Relaxed structures from a DFT study of an adlayer of Cp on N-terminated ε-TaN(10-11)

They can include metastable forms and reference structures, such as a clean host or a free molecule. Learned potentials proposed many of the starting structures, and made any amorphous part.

A slab (C25H25N48Ta48), relaxed in rev-vdW-DF2 with the first 56 atoms held:
146
Lattice="10.7408 0 0 0 10.4199 0 0 0 27.5" pbc="T T F"
N 3.712 1.023 6
N 9.083 3.628 6
N 3.712 6.233 6
N 9.083 8.838 6
Ta 5.541 0 6.553
Ta 0.17 2.605 6.553
Ta 5.541 5.21 6.553
Ta 0.17 7.815 6.553
Ta 2.224 0 6.961
N 7.594 0.559 6.961
Ta 7.594 2.605 6.961
N 2.224 3.164 6.961
Ta 2.224 5.21 6.961
N 7.594 5.769 6.961
Ta 7.594 7.815 6.961
N 2.224 8.374 6.961
Ta 9.648 0 7.369
Ta 4.277 2.605 7.369
Ta 9.648 5.21 7.369
Ta 4.277 7.815 7.369
N 0.735 1.023 7.922
N 6.106 3.628 7.922
N 0.735 6.233 7.922
N 6.106 8.838 7.922
N 5.292 1.023 8.447
N 10.662 3.628 8.447
N 5.292 6.233 8.447
N 10.662 8.838 8.447
Ta 7.12 0 9
Ta 1.75 2.605 9
Ta 7.12 5.21 9
Ta 1.75 7.815 9
Ta 3.803 0 9.408
N 9.174 0.559 9.408
Ta 9.174 2.605 9.408
N 3.803 3.164 9.408
Ta 3.803 5.21 9.408
N 9.174 5.769 9.408
Ta 9.174 7.815 9.408
N 3.803 8.374 9.408
Ta 0.486 0 9.816
Ta 5.857 2.605 9.816
Ta 0.486 5.21 9.816
Ta 5.857 7.815 9.816
N 2.315 1.023 10.369
N 7.685 3.628 10.369
N 2.315 6.233 10.369
N 7.685 8.838 10.369
N 6.872 1.023 10.894
N 1.501 3.628 10.894
N 6.872 6.233 10.894
N 1.501 8.838 10.894
Ta 8.7 0 11.447
Ta 3.33 2.605 11.447
Ta 8.7 5.21 11.447
Ta 3.33 7.815 11.447
N 0.013 0.557 11.838
Ta 10.738 2.602 11.821
Ta 5.374 5.197 11.841
Ta 0.017 7.814 11.848
N 5.39 8.364 11.836
N 5.382 3.155 11.878
N 0.004 5.769 11.873
Ta 5.398 10.415 11.864
Ta 7.458 7.8 12.247
Ta 7.434 2.609 12.289
Ta 2.049 5.221 12.276
Ta 2.081 10.418 12.264
N 3.91 1.034 12.819
N 9.271 3.637 12.785
N 3.879 6.232 12.76
N 9.26 8.849 12.762
N 8.446 1 13.384
N 3.051 3.608 13.361
N 8.421 6.197 13.377
N 3.084 8.798 13.383
Ta 10.309 5.187 13.948
Ta 5.008 7.768 13.873
Ta 10.354 10.395 13.886
Ta 4.941 2.591 13.961
N 7.005 8.345 14.246
Ta 6.908 10.329 14.192
N 1.599 0.539 14.275
Ta 1.513 2.545 14.251
N 6.966 3.17 14.323
Ta 6.886 5.191 14.32
N 1.618 5.81 14.295
Ta 1.51 7.828 14.333
Ta 3.668 5.198 14.646
Ta 9.069 7.829 14.64
Ta 9.09 2.595 14.728
Ta 3.671 10.375 14.655
N 0.02 3.549 15.054
N 5.308 6.212 15.102
N 10.735 8.821 15.133
N 5.485 0.86 15.328
C 3.364 2.255 15.933
C 4.377 3.393 16.082
C 8.758 4.891 16.079
C 9.712 6.06 16.142
H 3.585 1.281 16.427
H 5.396 3.179 16.41
H 8.322 0.783 16.488
C 2.124 2.813 16.476
H 10.734 5.865 16.473
H 3.382 7.031 16.459
H 9.107 3.974 16.581
C 7.48 5.402 16.565
H 7.121 9.313 16.596
C 2.644 7.808 16.655
C 3.043 9.222 16.667
H 4.15 9.37 16.659
C 5.879 0.828 16.783
H 1.261 2.206 16.766
C 3.688 4.488 16.822
C 8.966 7.167 16.821
H 0.048 0.372 16.895
H 6.696 1.56 16.895
C 8.915 1.606 16.916
H 6.665 4.764 16.912
C 2.346 4.09 17.002
C 7.639 6.728 17.003
C 6.459 9.92 17.217
C 10.207 1.141 17.398
H 6.829 7.319 17.427
H 9.442 7.975 17.379
H 1.58 4.677 17.507
H 4.209 5.208 17.453
C 1.606 7.661 17.599
C 2.222 9.849 17.658
H 2.263 0.478 17.939
H 1.116 6.73 17.875
C 5.027 1.201 18.006
C 8.393 2.443 18
H 7.433 2.957 18.029
H 4.508 2.144 18.151
C 1.331 8.915 18.179
C 6.133 9.665 18.505
C 10.485 1.748 18.606
H 0.546 9.127 18.904
C 5.272 0.312 18.993
C 9.367 2.573 18.966
H 6.476 8.823 19.104
H 0.644 1.615 19.207
H 9.298 3.195 19.858
H 4.915 0.397 20.018

A slab (C25H25N48Ta48), relaxed in rev-vdW-DF2 with the first 56 atoms held:
146
Lattice="10.7408 0 0 0 10.4199 0 0 0 27.5" pbc="T T F"
N 3.712 1.023 6
N 9.083 3.628 6
N 3.712 6.233 6
N 9.083 8.838 6
Ta 5.541 0 6.553
Ta 0.17 2.605 6.553
Ta 5.541 5.21 6.553
Ta 0.17 7.815 6.553
Ta 2.224 0 6.961
N 7.594 0.559 6.961
Ta 7.594 2.605 6.961
N 2.224 3.164 6.961
Ta 2.224 5.21 6.961
N 7.594 5.769 6.961
Ta 7.594 7.815 6.961
N 2.224 8.374 6.961
Ta 9.648 0 7.369
Ta 4.277 2.605 7.369
Ta 9.648 5.21 7.369
Ta 4.277 7.815 7.369
N 0.735 1.023 7.922
N 6.106 3.628 7.922
N 0.735 6.233 7.922
N 6.106 8.838 7.922
N 5.292 1.023 8.447
N 10.662 3.628 8.447
N 5.292 6.233 8.447
N 10.662 8.838 8.447
Ta 7.12 0 9
Ta 1.75 2.605 9
Ta 7.12 5.21 9
Ta 1.75 7.815 9
Ta 3.803 0 9.408
N 9.174 0.559 9.408
Ta 9.174 2.605 9.408
N 3.803 3.164 9.408
Ta 3.803 5.21 9.408
N 9.174 5.769 9.408
Ta 9.174 7.815 9.408
N 3.803 8.374 9.408
Ta 0.486 0 9.816
Ta 5.857 2.605 9.816
Ta 0.486 5.21 9.816
Ta 5.857 7.815 9.816
N 2.315 1.023 10.369
N 7.685 3.628 10.369
N 2.315 6.233 10.369
N 7.685 8.838 10.369
N 6.872 1.023 10.894
N 1.501 3.628 10.894
N 6.872 6.233 10.894
N 1.501 8.838 10.894
Ta 8.7 0 11.447
Ta 3.33 2.605 11.447
Ta 8.7 5.21 11.447
Ta 3.33 7.815 11.447
Ta 0.015 2.584 11.833
N 5.385 3.171 11.838
Ta 5.37 5.213 11.839
N 5.379 8.372 11.836
Ta 5.372 10.418 11.818
N 0.008 0.536 11.872
N 0.008 5.757 11.881
Ta 0.022 7.809 11.879
Ta 7.44 2.621 12.273
Ta 2.068 5.197 12.276
Ta 7.444 7.824 12.275
Ta 2.06 10.408 12.268
N 3.891 1.026 12.761
N 9.287 3.639 12.791
N 3.877 6.212 12.821
N 9.267 8.858 12.811
N 8.434 1.016 13.374
N 3.101 3.606 13.373
N 8.408 6.209 13.386
N 3.075 8.805 13.375
Ta 4.995 2.553 13.876
Ta 10.308 5.172 13.94
Ta 4.96 7.763 13.886
Ta 10.31 10.372 13.953
Ta 1.559 2.54 14.151
Ta 1.554 7.751 14.214
N 1.588 0.542 14.259
N 6.986 3.174 14.291
Ta 6.863 5.21 14.324
N 1.585 5.773 14.262
N 6.948 8.389 14.281
Ta 6.878 10.404 14.265
Ta 3.698 0.038 14.69
Ta 9.07 2.613 14.674
Ta 8.988 7.806 14.684
Ta 3.638 5.192 14.835
N 0.126 3.502 15.041
N 5.337 0.984 15.098
N 5.313 6.242 15.112
N 0.166 8.691 15.406
C 8.759 10.075 15.906
C 9.76 0.809 16.014
C 8.799 4.713 15.994
C 9.534 6.031 16.114
H 0.059 0.605 16.284
H 2.218 2.402 16.382
H 3.77 8.036 16.392
C 7.511 0.217 16.455
H 4.874 2.584 16.476
C 2.759 3.349 16.456
H 9.352 3.919 16.493
H 8.981 9.162 16.469
C 4.195 3.433 16.566
C 7.463 4.888 16.57
H 10.493 5.995 16.637
C 8.501 6.965 16.732
H 2.064 10.099 16.689
H 6.825 4.041 16.794
H 1.73 6.872 16.791
C 4.018 9.002 16.829
H 6.676 10.005 16.77
C 9.111 1.84 16.852
C 2.209 4.563 16.918
H 1.148 4.78 16.917
C 0.322 8.595 16.902
C 3.131 10.146 16.916
C 7.766 1.462 17.046
C 7.316 6.203 16.968
C 4.472 4.668 17.189
H 10.224 7.971 17.271
C 3.278 5.384 17.358
H 6.433 6.64 17.429
C 1.38 7.69 17.407
H 9.671 2.476 17.539
H 5.431 5.032 17.508
H 7.032 2.022 17.629
H 8.737 7.635 17.573
H 3.239 6.364 17.81
C 5.022 9.18 17.807
C 3.632 0.554 17.973
H 5.83 8.482 18.021
C 0.186 9.607 18.041
H 10.168 10.375 18.131
H 3.175 1.479 18.318
C 4.778 10.385 18.504
C 1.671 7.978 18.704
C 0.92 9.141 19.09
H 5.399 0.376 19.299
H 2.334 7.423 19.366
H 0.892 9.555 20.098
